Relaxed structures from a DFT study of V on Ta's site at the coherent twin boundary on (112) in Ta (Im-3m)

They can include metastable forms and reference structures, such as a clean host or a free molecule. Learned potentials proposed many of the starting structures, and made any amorphous part.

A guest at one site (Ta155V, net moment 1.5 μB), relaxed in r2SCAN with the slip held:
156
Lattice="0 -9.348 0 8.5867 4.674 0 0 0 35.1495" pbc="T T T"
Ta 0.488 -7.005 0.654
Ta 3.346 -7.037 0.676
Ta 0.488 -2.342 0.654
Ta 3.346 -2.311 0.676
Ta 6.214 -2.339 0.662
Ta 6.214 2.339 0.662
Ta 2.408 -4.674 2.004
Ta 5.275 -4.674 2.003
Ta 8.168 -4.674 2.008
V 2.409 0 2.004
Ta 5.236 0 2.002
Ta 8.129 0 2.006
Ta 1.464 -7.036 3.332
Ta 1.464 -2.311 3.332
Ta 7.184 -2.336 3.348
Ta 7.184 2.336 3.348
Ta 4.322 -2.341 3.354
Ta 4.322 2.341 3.354
Ta 0.499 -4.674 4.69
Ta 3.357 -4.674 4.694
Ta 6.229 -4.674 4.701
Ta 0.499 0 4.706
Ta 3.349 0 4.664
Ta 6.218 0 4.691
Ta 2.394 -7.013 6.043
Ta 2.394 -2.335 6.043
Ta 5.256 -2.335 6.049
Ta 8.118 -2.337 6.047
Ta 5.256 2.335 6.049
Ta 8.118 2.337 6.047
Ta 4.3 0 7.35
Ta 1.441 -4.674 7.353
Ta 4.301 -4.674 7.354
Ta 7.165 -4.674 7.363
Ta 1.445 0 7.354
Ta 7.166 0 7.354
Ta 0.584 -7.011 8.757
Ta 3.446 -7.012 8.758
Ta 0.584 -2.337 8.757
Ta 3.446 -2.336 8.758
Ta 6.307 -2.336 8.761
Ta 6.307 2.336 8.761
Ta 2.015 -4.674 10.108
Ta 4.878 -4.674 10.107
Ta 7.739 -4.674 10.11
Ta 2.014 0 10.106
Ta 4.878 0 10.11
Ta 7.739 0 10.108
Ta 0.008 -7.01 11.512
Ta 2.87 -7.011 11.512
Ta 0.008 -2.338 11.512
Ta 2.87 -2.336 11.512
Ta 5.733 -2.337 11.514
Ta 5.733 2.337 11.514
Ta 0.96 -4.674 12.82
Ta 3.822 -4.674 12.82
Ta 6.684 -4.674 12.822
Ta 0.96 0 12.82
Ta 3.822 0 12.821
Ta 6.685 0 12.82
Ta 1.926 -7.011 14.175
Ta 1.926 -2.337 14.175
Ta 4.788 -2.337 14.176
Ta 7.65 -2.337 14.176
Ta 4.788 2.337 14.176
Ta 7.65 2.337 14.176
Ta 0.022 -4.674 15.527
Ta 2.884 -4.674 15.527
Ta 5.747 -4.674 15.527
Ta 0.022 0 15.527
Ta 2.884 0 15.527
Ta 5.747 0 15.527
Ta 0.978 -7.011 16.877
Ta 3.84 -7.011 16.877
Ta 0.978 -2.337 16.877
Ta 3.84 -2.337 16.877
Ta 6.702 -2.337 16.877
Ta 6.702 2.337 16.877
Ta 1.927 -4.674 18.228
Ta 4.789 -4.674 18.228
Ta 7.651 -4.674 18.228
Ta 1.927 0 18.228
Ta 4.789 0 18.228
Ta 7.651 0 18.228
Ta 0.014 -7.011 19.58
Ta 2.876 -7.011 19.58
Ta 0.014 -2.337 19.58
Ta 2.876 -2.337 19.58
Ta 5.738 -2.337 19.58
Ta 5.738 2.337 19.58
Ta 0.969 -4.674 20.93
Ta 3.831 -4.674 20.93
Ta 6.693 -4.674 20.93
Ta 0.969 0 20.93
Ta 3.831 0 20.93
Ta 6.693 0 20.93
Ta 1.928 -7.011 22.281
Ta 1.928 -2.337 22.281
Ta 4.79 -2.337 22.281
Ta 7.652 -2.337 22.281
Ta 4.79 2.337 22.281
Ta 7.652 2.337 22.281
Ta 0.031 -4.674 23.636
Ta 2.893 -4.674 23.637
Ta 5.755 -4.674 23.636
Ta 0.031 0 23.636
Ta 2.893 0 23.637
Ta 5.756 0 23.636
Ta 0.982 -7.011 24.945
Ta 3.844 -7.011 24.944
Ta 0.982 -2.337 24.945
Ta 3.844 -2.337 24.944
Ta 6.707 -2.337 24.944
Ta 6.707 2.337 24.944
Ta 1.837 -4.674 26.349
Ta 4.699 -4.674 26.348
Ta 7.561 -4.674 26.349
Ta 1.838 0 26.348
Ta 4.699 0 26.348
Ta 7.561 0 26.348
Ta 0.406 -7.012 27.698
Ta 3.268 -7.011 27.698
Ta 0.406 -2.336 27.698
Ta 3.268 -2.337 27.698
Ta 6.131 -2.338 27.696
Ta 6.131 2.338 27.696
Ta 2.413 -4.674 29.103
Ta 5.275 -4.674 29.101
Ta 8.138 -4.674 29.103
Ta 2.412 0 29.103
Ta 5.275 0 29.099
Ta 8.138 0 29.102
Ta 1.462 -7.012 30.412
Ta 1.462 -2.336 30.412
Ta 4.324 -2.337 30.41
Ta 7.187 -2.337 30.408
Ta 4.324 2.337 30.41
Ta 7.187 2.337 30.408
Ta 0.497 -4.674 31.766
Ta 3.358 -4.674 31.768
Ta 6.22 -4.674 31.767
Ta 0.497 0 31.772
Ta 3.354 0 31.764
Ta 6.22 0 31.755
Ta 2.398 -7.012 33.12
Ta 2.398 -2.336 33.12
Ta 5.26 -2.336 33.117
Ta 8.122 -2.34 33.112
Ta 5.26 2.336 33.117
Ta 8.122 2.34 33.112
Ta 1.444 -4.674 34.465
Ta 4.303 -4.674 34.467
Ta 7.172 -4.674 34.465
Ta 1.455 0 34.495
Ta 4.304 0 34.453
Ta 7.158 0 34.456

A guest at one site (Ta155V, net moment 1.4 μB), relaxed in r2SCAN with the slip held:
156
Lattice="0 -9.348 0 8.5867 4.674 0 0 0 35.1495" pbc="T T T"
Ta 0.498 -7.011 0.662
Ta 3.361 -7.011 0.661
Ta 0.499 -2.337 0.664
Ta 3.36 -2.337 0.662
Ta 6.222 -2.337 0.661
Ta 6.224 2.337 0.663
Ta 2.41 -4.674 2.015
Ta 5.273 -4.673 2.011
Ta 8.135 -4.673 2.014
Ta 2.41 0 2.015
Ta 5.273 -0.001 2.011
Ta 8.135 -0.001 2.014
Ta 1.45 -7.011 3.362
Ta 1.455 -2.337 3.369
Ta 4.315 -2.337 3.366
Ta 7.176 -2.337 3.367
Ta 4.316 2.337 3.356
Ta 7.18 2.337 3.363
Ta 0.491 -4.675 4.717
Ta 3.353 -4.673 4.718
Ta 6.214 -4.672 4.711
Ta 0.491 0.001 4.717
Ta 3.353 -0.001 4.718
Ta 6.214 -0.002 4.711
Ta 2.384 -7.011 6.061
Ta 2.388 -2.337 6.076
Ta 5.251 -2.337 6.072
Ta 8.111 -2.337 6.088
Ta 5.242 2.337 6.063
Ta 8.115 2.337 6.068
Ta 1.422 -4.701 7.383
Ta 4.289 -4.683 7.377
Ta 7.154 -4.691 7.365
Ta 1.422 0.027 7.383
Ta 4.289 0.009 7.377
Ta 7.154 0.017 7.365
V 0.578 -7.011 8.743
Ta 3.361 -7.011 8.766
Ta 0.581 -2.337 8.769
Ta 3.465 -2.337 8.776
Ta 6.379 -2.337 8.769
Ta 6.279 2.337 8.772
Ta 2.011 -4.684 10.11
Ta 4.878 -4.675 10.114
Ta 7.741 -4.667 10.098
Ta 2.011 0.01 10.11
Ta 4.878 0.001 10.114
Ta 7.741 -0.007 10.098
Ta 0.026 -7.011 11.451
Ta 2.88 -7.011 11.532
Ta 0.009 -2.337 11.51
Ta 2.873 -2.337 11.511
Ta 5.742 -2.337 11.501
Ta 5.732 2.337 11.526
Ta 0.959 -4.682 12.809
Ta 3.825 -4.669 12.825
Ta 6.691 -4.667 12.815
Ta 0.959 0.008 12.809
Ta 3.825 -0.005 12.825
Ta 6.691 -0.007 12.815
Ta 1.926 -7.011 14.174
Ta 1.93 -2.337 14.167
Ta 4.793 -2.337 14.173
Ta 7.657 -2.337 14.161
Ta 4.788 2.337 14.182
Ta 7.654 2.337 14.169
Ta 0.024 -4.676 15.517
Ta 2.886 -4.673 15.523
Ta 5.749 -4.671 15.524
Ta 0.024 0.002 15.517
Ta 2.886 -0.001 15.523
Ta 5.749 -0.003 15.524
Ta 0.976 -7.011 16.87
Ta 3.84 -7.011 16.877
Ta 0.976 -2.337 16.867
Ta 3.838 -2.337 16.875
Ta 6.7 -2.337 16.873
Ta 6.702 2.337 16.868
Ta 1.925 -4.674 18.222
Ta 4.788 -4.673 18.226
Ta 7.649 -4.674 18.222
Ta 1.925 0 18.222
Ta 4.788 -0.001 18.226
Ta 7.649 0 18.222
Ta 0.012 -7.011 19.573
Ta 2.874 -7.011 19.575
Ta 0.011 -2.337 19.572
Ta 2.873 -2.337 19.575
Ta 5.736 -2.337 19.576
Ta 5.736 2.337 19.574
Ta 0.966 -4.674 20.923
Ta 3.828 -4.674 20.926
Ta 6.69 -4.674 20.924
Ta 0.966 0 20.923
Ta 3.828 0 20.926
Ta 6.69 0 20.924
Ta 1.925 -7.011 22.274
Ta 1.925 -2.337 22.275
Ta 4.787 -2.337 22.276
Ta 7.65 -2.337 22.275
Ta 4.787 2.337 22.276
Ta 7.649 2.337 22.275
Ta 0.029 -4.674 23.63
Ta 2.891 -4.674 23.631
Ta 5.753 -4.674 23.631
Ta 0.029 0 23.63
Ta 2.891 0 23.631
Ta 5.753 0 23.631
Ta 0.981 -7.011 24.938
Ta 3.843 -7.011 24.939
Ta 0.981 -2.337 24.938
Ta 3.843 -2.337 24.939
Ta 6.705 -2.337 24.938
Ta 6.705 2.337 24.939
Ta 1.837 -4.674 26.343
Ta 4.7 -4.674 26.343
Ta 7.562 -4.674 26.343
Ta 1.837 0 26.343
Ta 4.7 0 26.343
Ta 7.562 0 26.343
Ta 0.408 -7.011 27.692
Ta 3.271 -7.011 27.692
Ta 0.409 -2.337 27.692
Ta 3.271 -2.337 27.692
Ta 6.133 -2.337 27.692
Ta 6.133 2.337 27.692
Ta 2.417 -4.674 29.096
Ta 5.279 -4.674 29.096
Ta 8.142 -4.674 29.096
Ta 2.417 0 29.096
Ta 5.279 0 29.096
Ta 8.142 0 29.096
Ta 1.466 -7.011 30.404
Ta 1.466 -2.337 30.404
Ta 4.329 -2.337 30.404
Ta 7.191 -2.337 30.404
Ta 4.328 2.337 30.404
Ta 7.191 2.337 30.404
Ta 0.501 -4.674 31.759
Ta 3.363 -4.674 31.759
Ta 6.225 -4.674 31.759
Ta 0.501 0 31.759
Ta 3.363 0 31.759
Ta 6.225 0 31.759
Ta 2.405 -7.011 33.111
Ta 2.404 -2.337 33.111
Ta 5.266 -2.337 33.11
Ta 8.129 -2.337 33.11
Ta 5.267 2.337 33.11
Ta 8.129 2.337 33.111
Ta 1.448 -4.674 34.461
Ta 4.311 -4.673 34.459
Ta 7.173 -4.674 34.46
Ta 1.448 0 34.461
Ta 4.311 -0.001 34.459
Ta 7.173 0 34.46

A guest at one site (Ta155V, net moment 1.3 μB), relaxed in r2SCAN with the slip held:
156
Lattice="0 -9.348 0 8.5867 4.674 0 0 0 35.1495" pbc="T T T"
Ta 0.495 -7.012 0.665
Ta 3.357 -7.012 0.665
Ta 0.495 -2.336 0.665
Ta 3.357 -2.336 0.665
Ta 6.22 -2.337 0.662
Ta 6.22 2.337 0.662
Ta 2.409 -4.674 2.018
Ta 5.269 -4.674 2.016
Ta 8.132 -4.674 2.021
Ta 2.403 0 2.016
Ta 5.269 0 2.006
Ta 8.134 0 2.017
Ta 1.451 -7.012 3.366
Ta 1.451 -2.336 3.366
Ta 4.313 -2.337 3.367
Ta 7.176 -2.34 3.364
Ta 4.313 2.337 3.367
Ta 7.176 2.34 3.364
Ta 0.497 -4.674 4.713
Ta 3.355 -4.674 4.719
Ta 6.221 -4.674 4.717
Ta 0.506 0 4.744
Ta 3.351 0 4.707
Ta 6.209 0 4.707
Ta 2.381 -7.039 6.076
Ta 2.381 -2.309 6.076
Ta 5.252 -2.337 6.066
Ta 8.115 -2.335 6.062
Ta 5.252 2.337 6.066
Ta 8.115 2.335 6.062
Ta 1.446 -4.674 7.365
Ta 4.309 -4.674 7.367
Ta 7.204 -4.674 7.37
V 1.441 0 7.355
Ta 4.267 0 7.361
Ta 7.162 0 7.362
Ta 0.595 -7.032 8.742
Ta 0.595 -2.316 8.742
Ta 3.449 -7.013 8.77
Ta 3.449 -2.335 8.77
Ta 6.314 -2.335 8.764
Ta 6.314 2.335 8.764
Ta 2.016 -4.674 10.106
Ta 4.877 -4.674 10.119
Ta 7.725 -4.674 10.12
Ta 2.002 0 10.065
Ta 4.881 0 10.102
Ta 7.749 0 10.101
Ta 0.007 -7.011 11.499
Ta 2.865 -7.023 11.508
Ta 0.007 -2.337 11.499
Ta 2.865 -2.325 11.508
Ta 5.73 -2.336 11.512
Ta 5.73 2.336 11.512
Ta 0.958 -4.674 12.812
Ta 3.818 -4.674 12.82
Ta 6.68 -4.674 12.824
Ta 0.96 0 12.804
Ta 3.823 0 12.813
Ta 6.685 0 12.819
Ta 1.925 -7.013 14.168
Ta 1.925 -2.335 14.168
Ta 4.786 -2.335 14.173
Ta 7.65 -2.337 14.171
Ta 4.786 2.335 14.173
Ta 7.65 2.337 14.171
Ta 0.021 -4.674 15.52
Ta 2.884 -4.674 15.522
Ta 5.747 -4.674 15.524
Ta 0.023 0 15.519
Ta 2.884 0 15.521
Ta 5.746 0 15.525
Ta 0.978 -7.011 16.87
Ta 3.84 -7.012 16.873
Ta 0.978 -2.337 16.87
Ta 3.84 -2.336 16.873
Ta 6.703 -2.337 16.874
Ta 6.703 2.337 16.874
Ta 1.928 -4.674 18.221
Ta 4.79 -4.674 18.224
Ta 7.652 -4.674 18.224
Ta 1.927 0 18.223
Ta 4.79 0 18.225
Ta 7.652 0 18.224
Ta 0.015 -7.011 19.575
Ta 2.877 -7.011 19.574
Ta 0.015 -2.337 19.575
Ta 2.877 -2.337 19.574
Ta 5.739 -2.337 19.576
Ta 5.739 2.337 19.576
Ta 0.97 -4.674 20.924
Ta 3.832 -4.674 20.925
Ta 6.694 -4.674 20.925
Ta 0.97 0 20.925
Ta 3.832 0 20.926
Ta 6.695 0 20.925
Ta 1.929 -7.011 22.276
Ta 1.929 -2.337 22.276
Ta 4.791 -2.337 22.277
Ta 7.654 -2.337 22.277
Ta 4.791 2.337 22.277
Ta 7.654 2.337 22.277
Ta 0.032 -4.674 23.632
Ta 2.894 -4.674 23.631
Ta 5.757 -4.674 23.632
Ta 0.032 0 23.632
Ta 2.895 0 23.631
Ta 5.757 0 23.632
Ta 0.984 -7.011 24.94
Ta 3.846 -7.011 24.94
Ta 0.984 -2.337 24.94
Ta 3.846 -2.337 24.94
Ta 6.708 -2.337 24.94
Ta 6.708 2.337 24.94
Ta 1.839 -4.674 26.344
Ta 4.701 -4.674 26.344
Ta 7.563 -4.674 26.344
Ta 1.838 0 26.344
Ta 4.7 0 26.344
Ta 7.563 0 26.344
Ta 0.407 -7.011 27.694
Ta 3.269 -7.011 27.693
Ta 0.407 -2.337 27.694
Ta 3.269 -2.337 27.693
Ta 6.131 -2.337 27.693
Ta 6.131 2.337 27.693
Ta 2.413 -4.674 29.098
Ta 5.276 -4.674 29.097
Ta 8.138 -4.674 29.098
Ta 2.413 0 29.097
Ta 5.276 0 29.097
Ta 8.138 0 29.098
Ta 1.462 -7.011 30.406
Ta 1.462 -2.337 30.406
Ta 4.324 -2.337 30.405
Ta 7.186 -2.337 30.406
Ta 4.324 2.337 30.405
Ta 7.186 2.337 30.406
Ta 0.496 -4.674 31.762
Ta 3.358 -4.674 31.761
Ta 6.22 -4.674 31.76
Ta 0.496 0 31.76
Ta 3.359 0 31.761
Ta 6.221 0 31.761
Ta 2.399 -7.011 33.113
Ta 2.399 -2.337 33.113
Ta 5.261 -2.338 33.111
Ta 8.123 -2.338 33.112
Ta 5.261 2.338 33.111
Ta 8.123 2.338 33.112
Ta 1.445 -4.674 34.464
Ta 4.306 -4.674 34.462
Ta 7.168 -4.674 34.463
Ta 1.444 0 34.463
Ta 4.307 0 34.46
Ta 7.169 0 34.464

A guest at one site (Ta155V, net moment 1.4 μB), relaxed in r2SCAN with the slip held:
156
Lattice="0 -9.348 0 8.5867 4.674 0 0 0 35.1495" pbc="T T T"
Ta 0.497 -7.011 0.672
Ta 3.354 -7.011 0.664
Ta 0.496 -2.337 0.665
Ta 3.358 -2.337 0.667
Ta 6.22 -2.337 0.667
Ta 6.219 2.337 0.655
Ta 2.406 -4.675 2.019
Ta 5.268 -4.674 2.017
Ta 8.131 -4.671 2.012
Ta 2.406 0.001 2.019
Ta 5.268 0 2.017
Ta 8.131 -0.003 2.012
Ta 1.466 -7.011 3.4
Ta 1.452 -2.337 3.365
Ta 4.311 -2.337 3.367
Ta 7.181 -2.337 3.366
Ta 4.311 2.337 3.353
Ta 7.167 2.337 3.356
Ta 0.488 -4.669 4.705
Ta 3.344 -4.698 4.722
Ta 6.213 -4.673 4.71
Ta 0.488 -0.005 4.705
Ta 3.344 0.024 4.722
Ta 6.213 -0.001 4.71
V 2.39 -7.011 6.059
Ta 2.39 -2.337 6.058
Ta 5.256 -2.337 6.057
Ta 8.152 -2.337 6.061
Ta 5.216 2.337 6.057
Ta 8.11 2.337 6.06
Ta 1.451 -4.699 7.341
Ta 1.451 0.025 7.341
Ta 4.302 -4.676 7.363
Ta 7.168 -4.675 7.36
Ta 4.302 0.002 7.363
Ta 7.168 0.001 7.36
Ta 3.437 -7.011 8.729
Ta 0.591 -7.011 8.766
Ta 0.586 -2.337 8.756
Ta 3.449 -2.337 8.757
Ta 6.319 -2.337 8.764
Ta 6.301 2.337 8.756
Ta 2.014 -4.675 10.1
Ta 4.876 -4.674 10.104
Ta 7.74 -4.675 10.108
Ta 2.014 0.001 10.1
Ta 4.876 0 10.104
Ta 7.74 0.002 10.108
Ta 0.01 -7.011 11.514
Ta 2.871 -7.011 11.501
Ta 0.007 -2.337 11.508
Ta 2.87 -2.337 11.507
Ta 5.733 -2.337 11.512
Ta 5.733 2.337 11.51
Ta 0.961 -4.673 12.817
Ta 3.822 -4.675 12.816
Ta 6.684 -4.674 12.819
Ta 0.961 -0.001 12.817
Ta 3.822 0.001 12.816
Ta 6.684 0 12.819
Ta 1.927 -7.011 14.17
Ta 1.927 -2.337 14.172
Ta 4.788 -2.337 14.172
Ta 7.651 -2.337 14.175
Ta 4.787 2.337 14.172
Ta 7.65 2.337 14.173
Ta 0.022 -4.674 15.524
Ta 2.884 -4.674 15.523
Ta 5.746 -4.674 15.524
Ta 0.022 0 15.524
Ta 2.884 0 15.523
Ta 5.746 0 15.524
Ta 0.977 -7.011 16.873
Ta 3.839 -7.011 16.873
Ta 0.978 -2.337 16.874
Ta 3.839 -2.337 16.873
Ta 6.702 -2.337 16.874
Ta 6.702 2.337 16.875
Ta 1.926 -4.674 18.225
Ta 4.789 -4.674 18.225
Ta 7.651 -4.674 18.225
Ta 1.926 0 18.225
Ta 4.789 0 18.225
Ta 7.651 0 18.225
Ta 0.013 -7.011 19.576
Ta 2.875 -7.011 19.576
Ta 0.013 -2.337 19.576
Ta 2.875 -2.337 19.576
Ta 5.737 -2.337 19.577
Ta 5.738 2.337 19.577
Ta 0.969 -4.674 20.927
Ta 3.831 -4.674 20.926
Ta 6.693 -4.674 20.927
Ta 0.969 0 20.927
Ta 3.831 0 20.926
Ta 6.693 0 20.927
Ta 1.928 -7.011 22.278
Ta 1.928 -2.337 22.278
Ta 4.79 -2.337 22.278
Ta 7.652 -2.337 22.278
Ta 4.79 2.337 22.278
Ta 7.652 2.337 22.278
Ta 0.031 -4.674 23.633
Ta 2.893 -4.674 23.633
Ta 5.756 -4.674 23.633
Ta 0.031 0 23.633
Ta 2.893 0 23.633
Ta 5.756 0 23.633
Ta 0.983 -7.011 24.941
Ta 3.845 -7.011 24.941
Ta 0.983 -2.337 24.941
Ta 3.845 -2.337 24.941
Ta 6.707 -2.337 24.941
Ta 6.707 2.337 24.941
Ta 1.838 -4.674 26.345
Ta 4.7 -4.674 26.345
Ta 7.563 -4.674 26.345
Ta 1.838 0 26.345
Ta 4.7 0 26.345
Ta 7.563 0 26.345
Ta 0.407 -7.011 27.694
Ta 3.27 -7.011 27.695
Ta 0.408 -2.337 27.695
Ta 3.27 -2.337 27.694
Ta 6.132 -2.337 27.694
Ta 6.132 2.337 27.694
Ta 2.415 -4.674 29.099
Ta 5.276 -4.674 29.098
Ta 8.139 -4.674 29.099
Ta 2.415 0 29.099
Ta 5.276 0 29.098
Ta 8.139 0 29.099
Ta 1.463 -7.011 30.406
Ta 1.464 -2.337 30.407
Ta 4.326 -2.337 30.407
Ta 7.188 -2.337 30.406
Ta 4.326 2.337 30.406
Ta 7.188 2.337 30.406
Ta 0.498 -4.675 31.762
Ta 3.36 -4.674 31.762
Ta 6.222 -4.673 31.76
Ta 0.498 0.001 31.762
Ta 3.36 0 31.762
Ta 6.222 -0.001 31.76
Ta 2.4 -7.011 33.114
Ta 2.402 -2.337 33.114
Ta 5.263 -2.337 33.113
Ta 8.125 -2.337 33.113
Ta 5.263 2.337 33.11
Ta 8.126 2.337 33.114
Ta 1.445 -4.675 34.465
Ta 4.307 -4.674 34.463
Ta 7.171 -4.673 34.461
Ta 1.445 0.001 34.465
Ta 4.307 0 34.463
Ta 7.171 -0.001 34.461

A guest at one site (Ta155V, net moment 1.4 μB), relaxed in r2SCAN with the slip held:
156
Lattice="0 -9.348 0 8.5867 4.674 0 0 0 35.1495" pbc="T T T"
V 0.495 -7.011 0.655
Ta 3.323 -7.011 0.654
Ta 0.495 -2.337 0.655
Ta 3.362 -2.337 0.653
Ta 6.254 -2.337 0.656
Ta 6.216 2.337 0.657
Ta 2.415 -4.668 2.003
Ta 5.277 -4.676 1.998
Ta 8.146 -4.647 1.985
Ta 2.415 -0.006 2.003
Ta 5.277 0.002 1.998
Ta 8.146 -0.027 1.985
Ta 1.444 -7.011 3.313
Ta 1.453 -2.337 3.344
Ta 4.314 2.337 3.343
Ta 7.182 2.337 3.341
Ta 4.325 -2.337 3.35
Ta 7.18 -2.337 3.354
Ta 0.497 -4.675 4.689
Ta 3.359 -4.676 4.696
Ta 6.222 -4.673 4.693
Ta 0.497 0.001 4.689
Ta 3.359 0.002 4.696
Ta 6.222 -0.001 4.693
Ta 2.391 -7.011 6.042
Ta 2.391 -2.337 6.047
Ta 8.12 -2.337 6.048
Ta 5.255 2.337 6.047
Ta 8.117 2.337 6.046
Ta 5.254 -2.337 6.056
Ta 1.44 -4.675 7.354
Ta 4.301 -4.674 7.358
Ta 7.165 -4.674 7.355
Ta 1.44 0.001 7.354
Ta 4.301 0 7.358
Ta 7.165 0 7.355
Ta 0.586 -7.011 8.759
Ta 3.447 -7.011 8.76
Ta 0.584 -2.337 8.759
Ta 3.446 -2.337 8.759
Ta 6.309 -2.337 8.763
Ta 6.309 2.337 8.761
Ta 2.015 -4.674 10.11
Ta 4.878 -4.674 10.111
Ta 7.74 -4.674 10.109
Ta 2.015 0 10.11
Ta 4.878 0 10.111
Ta 7.74 0 10.109
Ta 0.009 -7.011 11.513
Ta 2.871 -7.011 11.514
Ta 0.009 -2.337 11.513
Ta 2.871 -2.337 11.513
Ta 5.733 -2.337 11.514
Ta 5.733 2.337 11.514
Ta 0.96 -4.674 12.821
Ta 3.822 -4.674 12.822
Ta 6.684 -4.674 12.822
Ta 0.96 0 12.821
Ta 3.822 0 12.822
Ta 6.684 0 12.822
Ta 1.925 -7.011 14.177
Ta 1.925 -2.337 14.177
Ta 4.788 -2.337 14.177
Ta 7.65 -2.337 14.177
Ta 4.788 2.337 14.177
Ta 7.65 2.337 14.177
Ta 0.022 -4.674 15.528
Ta 2.884 -4.674 15.528
Ta 5.746 -4.674 15.528
Ta 0.022 0 15.528
Ta 2.884 0 15.528
Ta 5.746 0 15.528
Ta 0.977 -7.011 16.878
Ta 3.839 -7.011 16.878
Ta 0.977 -2.337 16.878
Ta 3.84 -2.337 16.878
Ta 6.702 -2.337 16.878
Ta 6.702 2.337 16.878
Ta 1.926 -4.674 18.229
Ta 4.789 -4.674 18.229
Ta 7.651 -4.674 18.229
Ta 1.926 0 18.229
Ta 4.789 0 18.229
Ta 7.651 0 18.229
Ta 0.014 -7.011 19.581
Ta 2.876 -7.011 19.581
Ta 0.014 -2.337 19.581
Ta 2.876 -2.337 19.581
Ta 5.738 -2.337 19.581
Ta 5.738 2.337 19.581
Ta 0.969 -4.674 20.931
Ta 3.831 -4.674 20.931
Ta 6.693 -4.674 20.931
Ta 0.969 0 20.931
Ta 3.831 0 20.931
Ta 6.693 0 20.931
Ta 1.927 -7.011 22.282
Ta 1.927 -2.337 22.282
Ta 4.79 -2.337 22.282
Ta 7.652 -2.337 22.282
Ta 4.79 2.337 22.282
Ta 7.652 2.337 22.282
Ta 0.031 -4.674 23.637
Ta 2.893 -4.674 23.637
Ta 5.756 -4.674 23.637
Ta 0.031 0 23.637
Ta 2.893 0 23.637
Ta 5.756 0 23.637
Ta 0.982 -7.011 24.946
Ta 3.844 -7.011 24.944
Ta 0.982 -2.337 24.946
Ta 3.845 -2.337 24.945
Ta 6.707 -2.337 24.945
Ta 6.707 2.337 24.945
Ta 1.838 -4.674 26.35
Ta 4.7 -4.674 26.348
Ta 7.562 -4.674 26.349
Ta 1.838 0 26.35
Ta 4.7 0 26.348
Ta 7.562 0 26.349
Ta 0.405 -7.011 27.699
Ta 3.268 -7.011 27.696
Ta 0.407 -2.337 27.7
Ta 3.268 -2.337 27.698
Ta 6.13 -2.337 27.699
Ta 6.132 2.337 27.7
Ta 2.413 -4.674 29.104
Ta 5.276 -4.674 29.101
Ta 8.138 -4.673 29.105
Ta 2.413 0 29.104
Ta 5.276 0 29.101
Ta 8.138 -0.001 29.105
Ta 1.457 -7.011 30.411
Ta 1.461 -2.337 30.413
Ta 4.323 -2.337 30.412
Ta 7.186 -2.337 30.417
Ta 4.323 2.337 30.403
Ta 7.187 2.337 30.412
Ta 0.494 -4.675 31.77
Ta 3.356 -4.675 31.766
Ta 6.219 -4.672 31.763
Ta 0.494 0.001 31.77
Ta 3.356 0.001 31.766
Ta 6.219 -0.002 31.763
Ta 2.398 -7.011 33.105
Ta 2.396 -2.337 33.118
Ta 5.264 -2.337 33.115
Ta 8.134 -2.337 33.146
Ta 5.253 2.337 33.109
Ta 8.124 2.337 33.115
Ta 1.432 -4.701 34.473
Ta 4.3 -4.672 34.461
Ta 7.162 -4.68 34.456
Ta 1.432 0.027 34.473
Ta 4.3 -0.002 34.461
Ta 7.162 0.006 34.456
